Relaxed structures: P63/mmc Tl(10-11) on Ccce AuSn4(110)

4 cells of Tl(10-11) on 2 of AuSn4(110), with [1-210] along [1-10]; the film is strained by +3.3% and −3.6% in the plane and +0.7% along its normal. The learned potential PET-MAD placed the film on the substrate, for up to three pairs of terminations. DFT then relaxed up to 6 Å on each side of the interface, with the rest of the substrate held and the rest of the film rigid, and the same atoms of each slab alone.

The interface (Au10Sn40Tl40), relaxed in r2SCAN+rVV10:
90
Lattice="0 6.7451 0 -13.0314 0 0 0 0 40.32" pbc="T T F"
Sn -11.184 4.905 7.077
Sn -4.669 4.905 7.077
Sn -11.308 1.408 7.647
Sn -4.792 1.408 7.647
Sn -8.398 1.388 8.571
Sn -1.883 1.388 8.571
Sn -8.723 4.395 8.788
Sn -2.207 4.395 8.788
Au -13.014 6.116 8.867
Au -6.498 6.116 8.867
Sn -11.845 3.675 9.809
Sn -5.329 3.675 9.809
Sn -10.768 0.385 10.478
Sn -4.252 0.385 10.478
Sn -7.672 6.606 11.371
Sn -1.156 6.606 11.371
Au -9.771 4.67 11.523
Au -3.255 4.67 11.523
Sn -7.608 2.844 11.632
Sn -1.093 2.844 11.632
Sn -10.854 2.329 12.728
Sn -4.339 2.329 12.728
Sn -11.951 5.58 13.236
Sn -5.435 5.58 13.236
Sn -8.693 5.033 14.225
Sn -2.177 5.033 14.225
Au -6.516 3.163 14.411
Au 0 3.163 14.411
Sn -8.693 1.294 14.598
Sn -2.177 1.294 14.598
Sn -11.944 0.786 15.59
Sn -5.413 0.78 15.574
Sn -10.849 4.088 16.124
Sn -4.33 4.082 16.115
Sn -7.539 3.455 17.136
Au -3.298 1.634 17.227
Au -9.811 1.65 17.215
Sn -1.028 3.418 17.171
Sn -7.708 6.445 17.288
Sn -1.199 6.42 17.313
Sn -4.335 5.938 18.537
Sn -10.838 5.968 18.521
Sn -11.82 2.603 19.142
Sn -5.292 2.633 19.113
Au -0.015 0.208 19.844
Au -6.548 0.279 19.815
Sn -2.274 1.88 19.921
Sn -8.75 2.093 19.855
Sn -8.496 5.07 20.132
Sn -1.988 4.947 20.152
Tl -4.265 0.126 21.913
Tl -10.79 0.705 21.97
Tl -10.928 4.142 21.984
Tl -4.34 3.519 22.116
Tl -7.326 1.325 22.681
Tl -0.845 2.9 22.716
Tl -0.794 6.32 22.766
Tl -7.304 4.71 22.886
Tl -2.855 1.342 24.868
Tl -9.377 2.962 24.866
Tl -2.799 4.72 24.92
Tl -9.344 6.363 24.913
Tl -12.34 1.315 25.28
Tl -5.826 2.979 25.331
Tl -12.324 4.69 25.262
Tl -5.782 6.382 25.258
Tl -7.746 1.324 27.519
Tl -1.231 3.01 27.519
Tl -7.746 4.696 27.519
Tl -1.231 6.383 27.519
Tl -4.289 1.324 27.874
Tl -10.805 3.01 27.874
Tl -4.289 4.696 27.874
Tl -10.805 6.383 27.874
Tl -12.729 1.321 30.21
Tl -6.214 3.007 30.21
Tl -12.729 4.694 30.21
Tl -6.214 6.38 30.21
Tl -9.306 1.329 30.477
Tl -2.79 3.015 30.477
Tl -9.306 4.701 30.477
Tl -2.79 6.388 30.477
Tl -4.67 1.328 32.923
Tl -11.186 3.014 32.923
Tl -4.67 4.7 32.923
Tl -11.186 6.386 32.923
Tl -1.323 1.323 33.172
Tl -7.839 3.009 33.172
Tl -1.323 4.695 33.172
Tl -7.839 6.381 33.172

The strained slab of P63/mmc Tl(10-11) alone (Tl40), relaxed in r2SCAN+rVV10:
40
Lattice="0 6.7451 0 -13.0314 0 0 0 0 24" pbc="T T F"
Tl -10.966 1.38 6.627
Tl -4.439 3.095 6.625
Tl -10.958 4.755 6.626
Tl -4.455 6.469 6.627
Tl -7.515 1.35 6.968
Tl -0.989 3.035 6.972
Tl -7.507 4.72 6.969
Tl -1 6.406 6.969
Tl -2.886 1.352 9.242
Tl -9.403 3.029 9.243
Tl -2.888 4.724 9.243
Tl -9.4 6.401 9.242
Tl -12.434 1.312 9.592
Tl -5.919 2.998 9.588
Tl -12.434 4.687 9.59
Tl -5.919 6.372 9.593
Tl -7.816 1.317 11.822
Tl -1.3 3.004 11.822
Tl -7.816 4.69 11.822
Tl -1.3 6.376 11.822
Tl -4.358 1.317 12.178
Tl -10.874 3.003 12.178
Tl -4.358 4.689 12.178
Tl -10.874 6.376 12.178
Tl -12.799 1.314 14.513
Tl -6.283 3.001 14.513
Tl -12.799 4.687 14.513
Tl -6.283 6.373 14.513
Tl -9.375 1.322 14.78
Tl -2.86 3.009 14.78
Tl -9.375 4.695 14.78
Tl -2.86 6.381 14.78
Tl -4.739 1.321 17.226
Tl -11.255 3.007 17.226
Tl -4.739 4.694 17.226
Tl -11.255 6.38 17.226
Tl -1.392 1.316 17.475
Tl -7.908 3.002 17.475
Tl -1.392 4.689 17.475
Tl -7.908 6.375 17.475

The interface (Au10Sn40Tl40), relaxed in r2SCAN+rVV10:
90
Lattice="0 6.7451 0 -13.0314 0 0 0 0 40.32" pbc="T T F"
Sn -11.503 2.936 7.109
Sn -4.987 2.936 7.109
Sn -7.93 2.97 7.935
Sn -1.414 2.97 7.935
Sn -7.688 5.984 8.154
Sn -1.173 5.984 8.154
Au -9.838 1.016 8.314
Au -3.322 1.016 8.314
Sn -11.096 5.393 8.863
Sn -4.58 5.393 8.863
Sn -12.081 1.97 9.871
Sn -5.566 1.97 9.871
Sn -8.571 1.516 10.796
Sn -2.055 1.516 10.796
Sn -8.824 4.496 10.8
Sn -2.308 4.496 10.8
Au -6.538 6.22 10.84
Au -0.022 6.22 10.84
Sn -11.956 3.949 12.053
Sn -5.44 3.949 12.053
Sn -10.854 0.416 12.521
Sn -4.339 0.416 12.521
Sn -7.597 6.615 13.509
Sn -1.081 6.615 13.509
Au -9.774 4.745 13.696
Au -3.258 4.745 13.696
Sn -7.597 2.876 13.882
Sn -1.081 2.876 13.882
Sn -10.854 2.329 14.87
Sn -4.339 2.329 14.87
Sn -11.95 5.615 15.381
Sn -5.429 5.631 15.39
Sn -8.715 5.015 16.423
Sn -2.199 5.016 16.409
Au -12.998 3.255 16.546
Au -6.5 3.266 16.549
Sn -8.588 1.276 16.665
Sn -2.062 1.274 16.673
Sn -11.982 0.802 17.655
Sn -5.471 0.837 17.662
Sn -10.833 4.031 18.345
Sn -4.348 4.063 18.342
Au -9.708 1.702 19.252
Au -3.149 1.778 19.258
Sn -7.474 3.439 19.315
Sn -0.898 3.5 19.284
Sn -7.733 6.455 19.616
Sn -1.193 6.495 19.598
Sn -11.063 6.219 20.334
Sn -4.55 6.308 20.319
Tl -12.765 1.843 21.826
Tl -3.187 3.583 21.891
Tl -6.388 1.261 22.214
Tl -9.565 2.531 22.195
Tl -6.396 4.455 22.245
Tl -0.107 5.045 22.445
Tl -2.722 0.47 22.748
Tl -9.277 5.868 22.822
Tl -11.385 0.64 24.838
Tl -4.69 2.539 24.861
Tl -11.194 3.954 24.905
Tl -4.813 5.895 24.889
Tl -1.291 2.453 25.101
Tl -7.855 0.846 25.209
Tl -7.779 4.124 25.284
Tl -1.313 5.762 25.376
Tl -3.196 0.749 27.496
Tl -9.712 2.436 27.496
Tl -3.196 4.122 27.496
Tl -9.712 5.808 27.496
Tl -12.771 0.749 27.852
Tl -6.255 2.435 27.852
Tl -12.771 4.122 27.852
Tl -6.255 5.808 27.852
Tl -8.18 0.746 30.187
Tl -1.664 2.433 30.187
Tl -8.18 4.119 30.187
Tl -1.664 5.805 30.187
Tl -4.756 0.754 30.454
Tl -11.272 2.44 30.454
Tl -4.756 4.127 30.454
Tl -11.272 5.813 30.454
Tl -0.12 0.753 32.9
Tl -6.636 2.439 32.9
Tl -0.12 4.125 32.9
Tl -6.636 5.812 32.9
Tl -9.805 0.748 33.149
Tl -3.289 2.434 33.149
Tl -9.805 4.12 33.149
Tl -3.289 5.807 33.149

The interface (Au10Sn40Tl40), relaxed in r2SCAN+rVV10:
90
Lattice="0 6.7451 0 -13.0314 0 0 0 0 40.32" pbc="T T F"
Sn -12.115 0.757 6.854
Sn -5.6 0.757 6.854
Sn -7.849 2.618 7.888
Sn -1.333 2.618 7.888
Sn -7.637 5.728 8.314
Sn -1.121 5.728 8.314
Au -9.834 0.753 8.45
Au -3.319 0.753 8.45
Sn -11.199 5.141 9.152
Sn -4.683 5.141 9.152
Sn -12.044 1.933 9.755
Sn -5.529 1.933 9.755
Sn -8.546 1.45 10.823
Sn -2.03 1.45 10.823
Sn -8.787 4.429 11.111
Sn -2.272 4.429 11.111
Au -6.534 6.219 11.056
Au -0.019 6.219 11.056
Sn -11.929 3.873 12.148
Sn -5.413 3.873 12.148
Sn -10.854 0.416 12.666
Sn -4.339 0.416 12.666
Sn -7.597 6.615 13.654
Sn -1.081 6.615 13.654
Au -9.774 4.745 13.841
Au -3.258 4.745 13.841
Sn -7.597 2.876 14.027
Sn -1.081 2.876 14.027
Sn -10.854 2.329 15.015
Sn -4.339 2.329 15.015
Sn -11.942 5.583 15.506
Sn -5.438 5.566 15.498
Sn -8.74 5.047 16.527
Sn -2.216 5.056 16.536
Au -13.006 3.216 16.69
Au -6.496 3.211 16.7
Sn -8.593 1.26 16.865
Sn -2.085 1.299 16.865
Sn -11.976 0.748 17.881
Sn -5.418 0.767 17.877
Sn -10.956 4.232 18.499
Sn -4.478 4.351 18.5
Au -3.24 1.898 19.331
Sn -7.596 3.657 19.345
Au -9.75 1.805 19.354
Sn -1.007 3.668 19.373
Sn -7.662 6.658 19.803
Sn -1.29 6.666 19.825
Sn -12.123 1.849 20.879
Sn -5.593 1.972 20.865
Tl -10.395 5.917 21.318
Tl -3.5 4.34 21.706
Tl -3.362 0.701 22.522
Tl -9.829 3.023 22.542
Tl -6.826 4.378 22.694
Tl -0.314 6.14 22.885
Tl -7.496 0.777 23.001
Tl -0.887 2.907 23.122
Tl -11.473 1.067 25.008
Tl -5.001 2.637 24.951
Tl -11.627 4.388 25.127
Tl -5.169 6.047 25.093
Tl -2.182 4.494 25.541
Tl -8.682 5.956 25.485
Tl -1.964 1.035 25.582
Tl -8.444 2.678 25.572
Tl -6.609 1.027 27.732
Tl -0.094 2.713 27.732
Tl -6.609 4.399 27.732
Tl -0.094 6.085 27.732
Tl -10.067 1.026 28.088
Tl -3.551 2.712 28.088
Tl -10.067 4.399 28.088
Tl -3.551 6.085 28.088
Tl -1.626 1.024 30.423
Tl -8.142 2.71 30.423
Tl -1.626 4.396 30.423
Tl -8.142 6.082 30.423
Tl -5.05 1.032 30.69
Tl -11.565 2.718 30.69
Tl -5.05 4.404 30.69
Tl -11.565 6.09 30.69
Tl -9.686 1.03 33.136
Tl -3.17 2.716 33.136
Tl -9.686 4.403 33.136
Tl -3.17 6.089 33.136
Tl -0.001 1.025 33.385
Tl -6.517 2.712 33.385
Tl -0.001 4.398 33.385
Tl -6.517 6.084 33.385
